Relaxed structures from a DFT study of an adlayer of atomic Si on Ru(10-11)

They can include metastable forms and reference structures, such as a clean host or a free molecule. Learned potentials proposed many of the starting structures, and made any amorphous part.

A slab (Ru56Si11), relaxed in rev-vdW-DF2 with the first 28 atoms held:
67
Lattice="9.7555 0 0 -4.8777 9.4871 0 0 0 22.5" pbc="T T F"
Ru 3.493 0 6
Ru 8.371 1.355 6
Ru 3.493 2.711 6
Ru -1.385 4.066 6
Ru 3.493 5.421 6
Ru -1.385 6.777 6
Ru 3.493 8.132 6
Ru 0.866 0 6.343
Ru 5.743 1.355 6.343
Ru 0.866 2.711 6.343
Ru 5.744 4.066 6.343
Ru 0.866 5.421 6.343
Ru 5.744 6.777 6.343
Ru 0.866 8.132 6.343
Ru 7.241 0 8.058
Ru 2.363 1.355 8.058
Ru 7.241 2.711 8.058
Ru 2.363 4.066 8.058
Ru -2.515 5.421 8.058
Ru 2.363 6.777 8.058
Ru -2.515 8.132 8.058
Ru 4.614 0 8.401
Ru -0.264 1.355 8.401
Ru 4.614 2.711 8.401
Ru -0.264 4.066 8.401
Ru 4.614 5.421 8.401
Ru -0.264 6.777 8.401
Ru 4.614 8.132 8.401
Ru 6.111 1.357 10.117
Ru 1.236 2.711 10.105
Ru 6.091 4.067 10.102
Ru 1.237 5.422 10.107
Ru 6.11 6.777 10.114
Ru 1.223 8.139 10.099
Ru -3.656 9.482 10.098
Ru 3.469 1.347 10.501
Ru 8.35 2.699 10.471
Ru 3.471 4.063 10.47
Ru -1.408 5.432 10.474
Ru 3.471 6.779 10.501
Ru -1.393 8.134 10.471
Ru 3.481 9.484 10.474
Ru 0.147 1.355 12.114
Ru 5.031 2.709 12.147
Ru 0.15 4.064 12.121
Ru 5.03 5.423 12.145
Ru 0.147 6.78 12.116
Ru 5.029 0.019 12.167
Ru 5.028 8.111 12.167
Ru 7.265 4.066 12.491
Ru 2.368 8.147 12.521
Ru -2.512 9.47 12.516
Ru 7.302 1.371 12.635
Ru 2.39 2.689 12.589
Ru 2.387 5.442 12.586
Ru -2.449 6.759 12.634
Si 3.862 4.066 13.931
Si 3.943 9.421 13.949
Si 3.953 1.299 14.001
Si -0.826 2.792 13.986
Si -0.822 5.332 13.984
Si 3.953 6.823 14.003
Si -0.938 8.196 13.95
Si 1.16 1.275 14.367
Si 6.118 2.728 14.383
Si 6.121 5.408 14.38
Si 1.16 6.851 14.366

A slab (Ru56Si11), relaxed in rev-vdW-DF2 with the first 28 atoms held:
67
Lattice="9.7555 0 0 -4.8777 9.4871 0 0 0 22.5" pbc="T T F"
Ru 3.493 0 6
Ru 8.371 1.355 6
Ru 3.493 2.711 6
Ru -1.385 4.066 6
Ru 3.493 5.421 6
Ru -1.385 6.777 6
Ru 3.493 8.132 6
Ru 0.866 0 6.343
Ru 5.743 1.355 6.343
Ru 0.866 2.711 6.343
Ru 5.744 4.066 6.343
Ru 0.866 5.421 6.343
Ru 5.744 6.777 6.343
Ru 0.866 8.132 6.343
Ru 7.241 0 8.058
Ru 2.363 1.355 8.058
Ru 7.241 2.711 8.058
Ru 2.363 4.066 8.058
Ru -2.515 5.421 8.058
Ru 2.363 6.777 8.058
Ru -2.515 8.132 8.058
Ru 4.614 0 8.401
Ru -0.264 1.355 8.401
Ru 4.614 2.711 8.401
Ru -0.264 4.066 8.401
Ru 4.614 5.421 8.401
Ru -0.264 6.777 8.401
Ru 4.614 8.132 8.401
Ru 1.212 0.008 10.111
Ru 6.115 1.349 10.104
Ru 1.234 2.717 10.088
Ru 6.107 4.078 10.116
Ru 1.226 5.412 10.142
Ru 6.11 6.787 10.121
Ru 1.226 8.127 10.105
Ru 3.485 1.331 10.482
Ru 8.349 2.702 10.463
Ru 3.483 4.068 10.468
Ru -1.411 5.44 10.478
Ru 3.477 6.784 10.494
Ru -1.389 8.138 10.48
Ru 3.485 9.479 10.458
Ru 0.137 1.368 12.128
Ru 5.01 2.706 12.142
Ru 0.147 4.049 12.127
Ru 5.016 0.011 12.185
Ru 5.021 5.425 12.157
Ru 0.141 6.769 12.162
Ru 5.016 8.136 12.184
Ru 2.363 0.002 12.523
Ru 7.266 1.377 12.511
Ru 2.393 2.692 12.512
Ru 7.265 4.037 12.504
Ru 2.364 8.158 12.505
Ru 2.404 5.433 12.643
Ru -2.481 6.772 12.595
Si 8.77 0.092 13.903
Si -0.939 5.288 13.935
Si 3.963 1.324 14.03
Si 3.934 4.036 13.978
Si 3.969 6.91 14.034
Si -0.989 8.175 13.962
Si 1.223 1.303 14.346
Si 6.242 2.624 14.319
Si 1.189 3.975 14.361
Si 6.119 5.382 14.374
Si 1.22 6.979 14.366

A slab (Ru56Si14), relaxed in rev-vdW-DF2 with the first 28 atoms held:
70
Lattice="9.7555 0 0 -4.8777 9.4871 0 0 0 22.5" pbc="T T F"
Ru 3.493 0 6
Ru 8.371 1.355 6
Ru 3.493 2.711 6
Ru -1.385 4.066 6
Ru 3.493 5.421 6
Ru -1.385 6.777 6
Ru 3.493 8.132 6
Ru 0.866 0 6.343
Ru 5.743 1.355 6.343
Ru 0.866 2.711 6.343
Ru 5.744 4.066 6.343
Ru 0.866 5.421 6.343
Ru 5.744 6.777 6.343
Ru 0.866 8.132 6.343
Ru 7.241 0 8.058
Ru 2.363 1.355 8.058
Ru 7.241 2.711 8.058
Ru 2.363 4.066 8.058
Ru -2.515 5.421 8.058
Ru 2.363 6.777 8.058
Ru -2.515 8.132 8.058
Ru 4.614 0 8.401
Ru -0.264 1.355 8.401
Ru 4.614 2.711 8.401
Ru -0.264 4.066 8.401
Ru 4.614 5.421 8.401
Ru -0.264 6.777 8.401
Ru 4.614 8.132 8.401
Ru 1.227 0.001 10.11
Ru 6.105 1.357 10.11
Ru 1.227 2.712 10.11
Ru 6.105 4.067 10.11
Ru 1.227 5.422 10.11
Ru 6.105 6.778 10.11
Ru 1.227 8.133 10.11
Ru 8.36 0.001 10.472
Ru 3.482 1.357 10.471
Ru 8.36 2.712 10.472
Ru 3.482 4.067 10.471
Ru -1.396 5.423 10.471
Ru 3.482 6.778 10.471
Ru -1.396 8.133 10.471
Ru 0.13 1.354 12.2
Ru 5.008 2.709 12.199
Ru 0.13 4.065 12.2
Ru 5.008 5.42 12.199
Ru 0.13 6.775 12.199
Ru 5.008 8.131 12.199
Ru 0.13 9.486 12.199
Ru 2.383 -0.001 12.51
Ru 7.26 1.354 12.51
Ru 2.382 2.71 12.51
Ru 7.26 4.065 12.51
Ru 2.383 5.42 12.51
Ru -2.495 6.776 12.51
Ru 2.383 8.131 12.51
Si 8.775 0 14.045
Si 3.898 1.355 14.045
Si -0.98 2.711 14.045
Si 3.898 4.066 14.045
Si -0.98 5.421 14.045
Si 3.898 6.777 14.045
Si -0.98 8.132 14.045
Si 6.238 0 14.443
Si 1.361 1.355 14.444
Si 6.239 2.711 14.444
Si 1.361 4.066 14.444
Si 6.238 5.421 14.444
Si 1.36 6.776 14.443
Si -3.517 8.132 14.443

A slab (Ru56Si14), relaxed in rev-vdW-DF2 with the first 28 atoms held:
70
Lattice="9.7555 0 0 -4.8777 9.4871 0 0 0 22.5" pbc="T T F"
Ru 3.493 0 6
Ru 8.371 1.355 6
Ru 3.493 2.711 6
Ru -1.385 4.066 6
Ru 3.493 5.421 6
Ru -1.385 6.777 6
Ru 3.493 8.132 6
Ru 0.866 0 6.343
Ru 5.743 1.355 6.343
Ru 0.866 2.711 6.343
Ru 5.744 4.066 6.343
Ru 0.866 5.421 6.343
Ru 5.744 6.777 6.343
Ru 0.866 8.132 6.343
Ru 7.241 0 8.058
Ru 2.363 1.355 8.058
Ru 7.241 2.711 8.058
Ru 2.363 4.066 8.058
Ru -2.515 5.421 8.058
Ru 2.363 6.777 8.058
Ru -2.515 8.132 8.058
Ru 4.614 0 8.401
Ru -0.264 1.355 8.401
Ru 4.614 2.711 8.401
Ru -0.264 4.066 8.401
Ru 4.614 5.421 8.401
Ru -0.264 6.777 8.401
Ru 4.614 8.132 8.401
Ru 1.222 0.008 10.105
Ru 6.113 1.351 10.142
Ru 1.223 2.717 10.125
Ru 6.111 4.063 10.124
Ru 1.218 5.428 10.133
Ru 6.106 6.771 10.103
Ru 1.242 8.13 10.09
Ru -1.393 8.13 10.444
Ru 8.363 0.01 10.485
Ru 3.486 1.365 10.454
Ru 8.354 2.704 10.498
Ru 3.483 4.073 10.482
Ru -1.402 5.413 10.472
Ru 3.491 6.769 10.473
Ru 0.135 6.795 12.138
Ru 0.125 9.47 12.115
Ru 0.152 1.346 12.208
Ru 5.006 2.696 12.19
Ru 0.15 4.087 12.207
Ru 5.018 5.426 12.204
Ru 5.017 8.115 12.166
Ru -2.487 6.812 12.485
Ru 2.401 8.125 12.514
Ru -2.483 9.452 12.476
Ru 7.266 1.338 12.609
Ru 2.401 2.695 12.551
Ru 7.269 4.074 12.567
Ru 2.386 5.438 12.551
Si 3.924 1.192 13.964
Si -0.958 2.748 13.963
Si 3.848 4.067 14.018
Si -0.965 5.595 13.974
Si 3.947 9.416 13.975
Si 3.914 6.752 14.073
Si -3.455 8.169 14.335
Si 1.104 9.266 14.32
Si 1.402 1.299 14.428
Si 5.994 2.986 14.425
Si 1.239 6.763 14.392
Si 1.327 4.017 14.452
Si 6.299 5.558 14.457
Si 7.447 1.339 15.475

A slab (Ru56Si14), relaxed in rev-vdW-DF2 with the first 28 atoms held:
70
Lattice="9.7555 0 0 -4.8777 9.4871 0 0 0 22.5" pbc="T T F"
Ru 3.493 0 6
Ru 8.371 1.355 6
Ru 3.493 2.711 6
Ru -1.385 4.066 6
Ru 3.493 5.421 6
Ru -1.385 6.777 6
Ru 3.493 8.132 6
Ru 0.866 0 6.343
Ru 5.743 1.355 6.343
Ru 0.866 2.711 6.343
Ru 5.744 4.066 6.343
Ru 0.866 5.421 6.343
Ru 5.744 6.777 6.343
Ru 0.866 8.132 6.343
Ru 7.241 0 8.058
Ru 2.363 1.355 8.058
Ru 7.241 2.711 8.058
Ru 2.363 4.066 8.058
Ru -2.515 5.421 8.058
Ru 2.363 6.777 8.058
Ru -2.515 8.132 8.058
Ru 4.614 0 8.401
Ru -0.264 1.355 8.401
Ru 4.614 2.711 8.401
Ru -0.264 4.066 8.401
Ru 4.614 5.421 8.401
Ru -0.264 6.777 8.401
Ru 4.614 8.132 8.401
Ru 1.226 0.002 10.109
Ru 6.104 1.357 10.109
Ru 1.226 2.711 10.109
Ru 6.104 4.067 10.109
Ru 1.226 5.423 10.109
Ru 6.104 6.778 10.109
Ru 1.226 8.133 10.109
Ru 8.359 0.001 10.472
Ru 3.482 1.356 10.471
Ru 8.36 2.712 10.472
Ru 3.481 4.067 10.47
Ru -1.396 5.422 10.472
Ru 3.481 6.778 10.471
Ru -1.396 8.133 10.472
Ru 5.01 -0.001 12.196
Ru 0.132 1.354 12.197
Ru 5.011 2.709 12.195
Ru 0.133 4.065 12.197
Ru 5.011 5.42 12.195
Ru 0.132 6.775 12.197
Ru 5.01 8.13 12.196
Ru 7.262 1.354 12.515
Ru 2.385 2.709 12.511
Ru 7.262 4.065 12.511
Ru 2.385 5.421 12.511
Ru -2.494 6.775 12.515
Ru 2.385 8.131 12.512
Ru -2.494 9.486 12.513
Si 3.897 1.356 14.043
Si -0.978 2.713 14.042
Si 3.899 4.066 14.038
Si -0.978 5.418 14.042
Si 3.898 6.775 14.043
Si -0.98 8.133 14.042
Si 3.897 9.486 14.041
Si 1.349 1.361 14.441
Si 6.228 2.711 14.44
Si 1.356 4.067 14.443
Si 6.229 5.424 14.44
Si 1.35 6.776 14.442
Si -3.526 8.138 14.442
Si 1.351 9.485 14.442

A slab (Ru56Si14), relaxed in rev-vdW-DF2 with the first 28 atoms held:
70
Lattice="9.7555 0 0 -4.8777 9.4871 0 0 0 22.5" pbc="T T F"
Ru 3.493 0 6
Ru 8.371 1.355 6
Ru 3.493 2.711 6
Ru -1.385 4.066 6
Ru 3.493 5.421 6
Ru -1.385 6.777 6
Ru 3.493 8.132 6
Ru 0.866 0 6.343
Ru 5.743 1.355 6.343
Ru 0.866 2.711 6.343
Ru 5.744 4.066 6.343
Ru 0.866 5.421 6.343
Ru 5.744 6.777 6.343
Ru 0.866 8.132 6.343
Ru 7.241 0 8.058
Ru 2.363 1.355 8.058
Ru 7.241 2.711 8.058
Ru 2.363 4.066 8.058
Ru -2.515 5.421 8.058
Ru 2.363 6.777 8.058
Ru -2.515 8.132 8.058
Ru 4.614 0 8.401
Ru -0.264 1.355 8.401
Ru 4.614 2.711 8.401
Ru -0.264 4.066 8.401
Ru 4.614 5.421 8.401
Ru -0.264 6.777 8.401
Ru 4.614 8.132 8.401
Ru 1.226 0.011 10.105
Ru 6.11 1.345 10.137
Ru 1.218 2.718 10.126
Ru 6.117 4.062 10.14
Ru 1.216 5.426 10.131
Ru 6.119 6.774 10.106
Ru 1.226 8.13 10.084
Ru 8.367 0.007 10.472
Ru 3.482 1.365 10.454
Ru 8.354 2.716 10.508
Ru 3.483 4.069 10.472
Ru -1.402 5.407 10.489
Ru 3.496 6.778 10.453
Ru -1.4 8.131 10.461
Ru 0.147 6.801 12.139
Ru 0.136 9.469 12.135
Ru 0.152 1.334 12.203
Ru 5.006 2.7 12.174
Ru 0.152 4.08 12.223
Ru 5.009 5.43 12.165
Ru 5.001 8.129 12.165
Ru 2.405 2.698 12.541
Ru -2.491 6.816 12.53
Ru 2.388 8.13 12.464
Ru -2.488 9.456 12.475
Ru 7.273 1.338 12.608
Ru 7.27 4.078 12.614
Ru 2.403 5.432 12.555
Si -0.951 5.595 13.94
Si 3.906 1.172 13.962
Si -0.935 2.696 13.979
Si 3.922 4.054 14.007
Si 3.837 6.829 14.028
Si 3.913 9.431 14.066
Si -3.479 8.231 14.338
Si 1.406 1.35 14.444
Si 5.995 2.559 14.403
Si 1.373 4.05 14.43
Si 6.002 5.713 14.406
Si 1.272 6.818 14.385
Si 1.242 9.384 14.363
Si 7.491 4.138 15.474

A slab (Ru56Si16), relaxed in rev-vdW-DF2 with the first 28 atoms held:
72
Lattice="9.7555 0 0 -4.8777 9.4871 0 0 0 22.5" pbc="T T F"
Ru 3.493 0 6
Ru 8.371 1.355 6
Ru 3.493 2.711 6
Ru -1.385 4.066 6
Ru 3.493 5.421 6
Ru -1.385 6.777 6
Ru 3.493 8.132 6
Ru 0.866 0 6.343
Ru 5.743 1.355 6.343
Ru 0.866 2.711 6.343
Ru 5.744 4.066 6.343
Ru 0.866 5.421 6.343
Ru 5.744 6.777 6.343
Ru 0.866 8.132 6.343
Ru 7.241 0 8.058
Ru 2.363 1.355 8.058
Ru 7.241 2.711 8.058
Ru 2.363 4.066 8.058
Ru -2.515 5.421 8.058
Ru 2.363 6.777 8.058
Ru -2.515 8.132 8.058
Ru 4.614 0 8.401
Ru -0.264 1.355 8.401
Ru 4.614 2.711 8.401
Ru -0.264 4.066 8.401
Ru 4.614 5.421 8.401
Ru -0.264 6.777 8.401
Ru 4.614 8.132 8.401
Ru 1.218 0.004 10.106
Ru 6.12 1.356 10.117
Ru 1.218 2.709 10.105
Ru 6.117 4.071 10.129
Ru 1.226 5.417 10.114
Ru 6.104 6.782 10.114
Ru 1.241 8.131 10.128
Ru 3.482 1.356 10.455
Ru 8.353 2.717 10.489
Ru 3.478 4.064 10.465
Ru -1.401 5.416 10.477
Ru 3.479 6.783 10.479
Ru -1.4 8.135 10.463
Ru 3.474 9.482 10.487
Ru 5.005 0.001 12.158
Ru 0.169 1.354 12.175
Ru 5.004 2.706 12.153
Ru 0.15 4.069 12.196
Ru 5.022 5.404 12.16
Ru 0.143 6.791 12.152
Ru 5.028 8.129 12.195
Ru 2.398 2.711 12.526
Ru -2.481 9.483 12.525
Ru 7.28 1.354 12.587
Ru 7.264 4.058 12.585
Ru 2.404 5.416 12.561
Ru -2.474 6.779 12.563
Ru 2.386 8.135 12.586
Si -0.983 5.429 13.945
Si 3.893 6.768 13.949
Si 8.819 0.009 13.976
Si 3.835 1.354 13.984
Si -0.936 2.701 13.98
Si 3.916 4.048 14.034
Si -0.964 8.149 14.035
Si 6.026 0.132 14.388
Si 6.026 2.607 14.388
Si 1.361 4.022 14.44
Si 6.051 5.65 14.402
Si 1.172 6.57 14.396
Si -3.516 8.193 14.443
Si 1.35 1.358 14.456
Si 7.488 4.089 15.602
Si 2.606 8.133 15.599

A slab (Ru56Si16), relaxed in rev-vdW-DF2 with the first 28 atoms held:
72
Lattice="9.7555 0 0 -4.8777 9.4871 0 0 0 22.5" pbc="T T F"
Ru 3.493 0 6
Ru 8.371 1.355 6
Ru 3.493 2.711 6
Ru -1.385 4.066 6
Ru 3.493 5.421 6
Ru -1.385 6.777 6
Ru 3.493 8.132 6
Ru 0.866 0 6.343
Ru 5.743 1.355 6.343
Ru 0.866 2.711 6.343
Ru 5.744 4.066 6.343
Ru 0.866 5.421 6.343
Ru 5.744 6.777 6.343
Ru 0.866 8.132 6.343
Ru 7.241 0 8.058
Ru 2.363 1.355 8.058
Ru 7.241 2.711 8.058
Ru 2.363 4.066 8.058
Ru -2.515 5.421 8.058
Ru 2.363 6.777 8.058
Ru -2.515 8.132 8.058
Ru 4.614 0 8.401
Ru -0.264 1.355 8.401
Ru 4.614 2.711 8.401
Ru -0.264 4.066 8.401
Ru 4.614 5.421 8.401
Ru -0.264 6.777 8.401
Ru 4.614 8.132 8.401
Ru 6.097 1.366 10.112
Ru 1.248 2.711 10.14
Ru 6.089 4.066 10.118
Ru 1.25 5.423 10.142
Ru 6.096 6.769 10.109
Ru 1.23 8.137 10.096
Ru -3.645 9.485 10.098
Ru 8.359 0.006 10.457
Ru 3.475 1.362 10.482
Ru -1.389 2.716 10.463
Ru 3.465 4.066 10.52
Ru -1.387 5.418 10.46
Ru 3.474 6.774 10.479
Ru -1.396 8.127 10.456
Ru 0.129 1.354 12.174
Ru 5.03 2.704 12.213
Ru 0.132 4.065 12.157
Ru 5.031 5.427 12.208
Ru 0.131 6.774 12.176
Ru 5.024 8.14 12.154
Ru 0.144 9.476 12.156
Ru 7.273 1.362 12.535
Ru 7.288 4.065 12.546
Ru -2.481 6.767 12.528
Ru 2.381 8.146 12.495
Ru -2.495 9.471 12.498
Ru 2.391 2.69 12.633
Ru 2.393 5.437 12.64
Si 3.924 1.268 13.949
Si 3.926 6.867 13.945
Si -0.965 2.7 14.016
Si 3.932 4.064 14.007
Si -0.969 5.432 14.015
Si -1.052 8.134 14.006
Si 3.826 9.481 14.005
Si 6.214 0.159 14.443
Si 1.131 0.973 14.404
Si 6.252 2.759 14.446
Si 1.123 4.077 14.42
Si 6.244 5.389 14.439
Si 1.131 7.181 14.411
Si -3.533 7.989 14.44
Si 2.586 2.435 15.589
Si 2.588 5.718 15.591

A slab (Ru56Si16), relaxed in rev-vdW-DF2 with the first 28 atoms held:
72
Lattice="9.7555 0 0 -4.8777 9.4871 0 0 0 22.5" pbc="T T F"
Ru 3.493 0 6
Ru 8.371 1.355 6
Ru 3.493 2.711 6
Ru -1.385 4.066 6
Ru 3.493 5.421 6
Ru -1.385 6.777 6
Ru 3.493 8.132 6
Ru 0.866 0 6.343
Ru 5.743 1.355 6.343
Ru 0.866 2.711 6.343
Ru 5.744 4.066 6.343
Ru 0.866 5.421 6.343
Ru 5.744 6.777 6.343
Ru 0.866 8.132 6.343
Ru 7.241 0 8.058
Ru 2.363 1.355 8.058
Ru 7.241 2.711 8.058
Ru 2.363 4.066 8.058
Ru -2.515 5.421 8.058
Ru 2.363 6.777 8.058
Ru -2.515 8.132 8.058
Ru 4.614 0 8.401
Ru -0.264 1.355 8.401
Ru 4.614 2.711 8.401
Ru -0.264 4.066 8.401
Ru 4.614 5.421 8.401
Ru -0.264 6.777 8.401
Ru 4.614 8.132 8.401
Ru 1.23 0.001 10.14
Ru 6.108 1.359 10.129
Ru 1.223 2.708 10.124
Ru 6.108 4.076 10.145
Ru 1.22 5.413 10.093
Ru 6.122 6.78 10.098
Ru 1.231 8.136 10.117
Ru 8.354 0.005 10.475
Ru 3.474 1.353 10.48
Ru -1.4 2.728 10.496
Ru 3.479 4.062 10.456
Ru -1.392 5.411 10.477
Ru 3.479 6.789 10.464
Ru -1.393 8.142 10.482
Ru 5.009 5.442 12.127
Ru 0.16 6.777 12.139
Ru 5.021 8.111 12.12
Ru 0.151 1.341 12.184
Ru 5.014 2.732 12.166
Ru 0.143 4.074 12.21
Ru 0.15 9.475 12.188
Ru 2.399 5.432 12.452
Ru -2.467 6.775 12.546
Ru 7.283 1.345 12.602
Ru 2.401 2.722 12.581
Ru 7.262 4.085 12.604
Ru 2.401 8.086 12.555
Ru -2.488 9.471 12.604
Si 3.863 1.374 13.946
Si 3.925 9.34 13.919
Si -1.001 2.708 13.984
Si 3.928 4.223 13.974
Si -0.933 5.46 13.974
Si -0.933 8.089 13.98
Si 1.404 6.626 14.313
Si -3.753 7.988 14.336
Si 6.066 0.182 14.389
Si 1.157 1.608 14.422
Si 6.026 2.631 14.391
Si 1.412 4.143 14.433
Si 5.952 5.62 14.366
Si 7.468 4.168 15.586
Si 2.577 8.248 15.637
Si -2.314 9.479 15.569

A slab (Ru56Si16), relaxed in rev-vdW-DF2 with the first 28 atoms held:
72
Lattice="9.7555 0 0 -4.8777 9.4871 0 0 0 22.5" pbc="T T F"
Ru 3.493 0 6
Ru 8.371 1.355 6
Ru 3.493 2.711 6
Ru -1.385 4.066 6
Ru 3.493 5.421 6
Ru -1.385 6.777 6
Ru 3.493 8.132 6
Ru 0.866 0 6.343
Ru 5.743 1.355 6.343
Ru 0.866 2.711 6.343
Ru 5.744 4.066 6.343
Ru 0.866 5.421 6.343
Ru 5.744 6.777 6.343
Ru 0.866 8.132 6.343
Ru 7.241 0 8.058
Ru 2.363 1.355 8.058
Ru 7.241 2.711 8.058
Ru 2.363 4.066 8.058
Ru -2.515 5.421 8.058
Ru 2.363 6.777 8.058
Ru -2.515 8.132 8.058
Ru 4.614 0 8.401
Ru -0.264 1.355 8.401
Ru 4.614 2.711 8.401
Ru -0.264 4.066 8.401
Ru 4.614 5.421 8.401
Ru -0.264 6.777 8.401
Ru 4.614 8.132 8.401
Ru 1.237 0.005 10.109
Ru 6.105 1.354 10.096
Ru 1.236 2.714 10.099
Ru 6.109 4.068 10.133
Ru 1.233 5.427 10.134
Ru 6.106 6.772 10.116
Ru 1.234 8.139 10.117
Ru 8.36 0.011 10.462
Ru 3.489 1.342 10.453
Ru -1.392 2.722 10.48
Ru 3.475 4.068 10.489
Ru -1.405 5.422 10.489
Ru 3.479 6.769 10.477
Ru -1.396 8.148 10.484
Ru 5.028 2.702 12.131
Ru 5.017 8.153 12.133
Ru 5.029 0.013 12.212
Ru 0.136 1.342 12.156
Ru 0.136 4.059 12.167
Ru 5.026 5.418 12.206
Ru 0.153 6.785 12.165
Ru 2.381 0.006 12.513
Ru 7.268 1.361 12.51
Ru 2.401 2.699 12.524
Ru 7.282 4.043 12.63
Ru 2.384 5.414 12.614
Ru -2.472 6.784 12.583
Ru 2.422 8.145 12.583
Si 3.925 4.016 13.947
Si -0.979 8.144 13.942
Si 8.848 0.072 14.049
Si 3.775 1.367 13.968
Si -0.907 2.605 13.986
Si -0.93 5.416 13.959
Si 3.898 6.806 13.963
Si 1.233 3.729 14.344
Si 6.289 0.009 14.446
Si 6.03 2.491 14.375
Si 6.092 5.703 14.408
Si 1.23 6.91 14.38
Si -3.705 8.264 14.367
Si 7.464 4.069 15.546
Si 2.612 5.322 15.583
Si -2.008 9.395 15.68

A slab (Ru56Si18), relaxed in rev-vdW-DF2 with the first 28 atoms held:
74
Lattice="9.7555 0 0 -4.8777 9.4871 0 0 0 22.5" pbc="T T F"
Ru 3.493 0 6
Ru 8.371 1.355 6
Ru 3.493 2.711 6
Ru -1.385 4.066 6
Ru 3.493 5.421 6
Ru -1.385 6.777 6
Ru 3.493 8.132 6
Ru 0.866 0 6.343
Ru 5.743 1.355 6.343
Ru 0.866 2.711 6.343
Ru 5.744 4.066 6.343
Ru 0.866 5.421 6.343
Ru 5.744 6.777 6.343
Ru 0.866 8.132 6.343
Ru 7.241 0 8.058
Ru 2.363 1.355 8.058
Ru 7.241 2.711 8.058
Ru 2.363 4.066 8.058
Ru -2.515 5.421 8.058
Ru 2.363 6.777 8.058
Ru -2.515 8.132 8.058
Ru 4.614 0 8.401
Ru -0.264 1.355 8.401
Ru 4.614 2.711 8.401
Ru -0.264 4.066 8.401
Ru 4.614 5.421 8.401
Ru -0.264 6.777 8.401
Ru 4.614 8.132 8.401
Ru 6.11 1.356 10.1
Ru 1.234 2.713 10.101
Ru 6.108 4.075 10.124
Ru 1.238 5.422 10.133
Ru 6.099 6.778 10.121
Ru 1.239 8.135 10.132
Ru -3.646 9.482 10.125
Ru 3.479 1.343 10.46
Ru -1.397 2.727 10.461
Ru 3.47 4.074 10.47
Ru -1.4 5.417 10.473
Ru 3.47 6.779 10.499
Ru -1.398 8.138 10.472
Ru 3.47 9.48 10.469
Ru 0.146 1.353 12.12
Ru 5.026 2.714 12.122
Ru 0.154 6.778 12.134
Ru 5.018 0.002 12.181
Ru 0.139 4.064 12.181
Ru 5.017 5.417 12.188
Ru 5.018 8.136 12.186
Ru 7.277 1.373 12.546
Ru 2.399 2.692 12.547
Ru 7.269 4.075 12.572
Ru 2.397 5.406 12.626
Ru -2.456 6.776 12.6
Ru 2.397 8.145 12.629
Ru -2.487 9.476 12.575
Si 8.803 0.063 13.963
Si 3.866 1.358 13.958
Si -1.013 2.708 13.958
Si 3.923 4.005 13.963
Si -0.939 5.422 13.981
Si 3.879 6.775 14.007
Si -0.943 8.133 13.981
Si 6.081 0.237 14.377
Si 1.175 1.425 14.366
Si 6.054 2.651 14.37
Si 1.206 3.841 14.376
Si 6.098 5.56 14.384
Si 1.146 6.779 14.42
Si -3.661 8.001 14.388
Si 7.505 4.084 15.68
Si 2.645 5.185 15.684
Si 2.64 8.379 15.686
Si -2.255 9.478 15.677

A slab (Ru56Si18), relaxed in rev-vdW-DF2 with the first 28 atoms held:
74
Lattice="9.7555 0 0 -4.8777 9.4871 0 0 0 22.5" pbc="T T F"
Ru 3.493 0 6
Ru 8.371 1.355 6
Ru 3.493 2.711 6
Ru -1.385 4.066 6
Ru 3.493 5.421 6
Ru -1.385 6.777 6
Ru 3.493 8.132 6
Ru 0.866 0 6.343
Ru 5.743 1.355 6.343
Ru 0.866 2.711 6.343
Ru 5.744 4.066 6.343
Ru 0.866 5.421 6.343
Ru 5.744 6.777 6.343
Ru 0.866 8.132 6.343
Ru 7.241 0 8.058
Ru 2.363 1.355 8.058
Ru 7.241 2.711 8.058
Ru 2.363 4.066 8.058
Ru -2.515 5.421 8.058
Ru 2.363 6.777 8.058
Ru -2.515 8.132 8.058
Ru 4.614 0 8.401
Ru -0.264 1.355 8.401
Ru 4.614 2.711 8.401
Ru -0.264 4.066 8.401
Ru 4.614 5.421 8.401
Ru -0.264 6.777 8.401
Ru 4.614 8.132 8.401
Ru 1.223 0.005 10.098
Ru 6.117 1.363 10.134
Ru 1.23 2.709 10.143
Ru 6.108 4.067 10.143
Ru 1.241 5.417 10.133
Ru 6.101 6.774 10.098
Ru 1.239 8.133 10.089
Ru -1.398 8.133 10.439
Ru 8.354 0.01 10.467
Ru 3.479 1.362 10.466
Ru 8.347 2.717 10.504
Ru 3.471 4.059 10.503
Ru -1.398 5.418 10.462
Ru 3.476 6.771 10.461
Ru 0.133 6.788 12.134
Ru 5.029 8.131 12.137
Ru 0.133 9.476 12.136
Ru 0.14 1.349 12.194
Ru 5.018 2.704 12.187
Ru 0.142 4.074 12.18
Ru 5.02 5.428 12.187
Ru -2.487 6.783 12.506
Ru 2.379 8.13 12.5
Ru -2.486 9.478 12.505
Ru 7.277 1.345 12.63
Ru 2.402 2.698 12.638
Ru 7.282 4.076 12.639
Ru 2.399 5.429 12.633
Si 3.919 1.277 13.951
Si -0.945 2.708 14.019
Si 3.931 4.071 14.018
Si -0.957 5.499 13.95
Si 3.884 6.85 13.962
Si -1.051 8.13 14.002
Si 3.886 9.412 13.962
Si 1.209 1.084 14.381
Si 6.079 2.768 14.407
Si 1.194 4.022 14.407
Si 6.073 5.704 14.383
Si 1.162 6.941 14.358
Si -3.541 8.137 14.419
Si 1.169 9.334 14.358
Si 7.518 1.155 15.679
Si 2.656 2.423 15.689
Si -2.229 4.377 15.692
Si 2.629 5.636 15.681
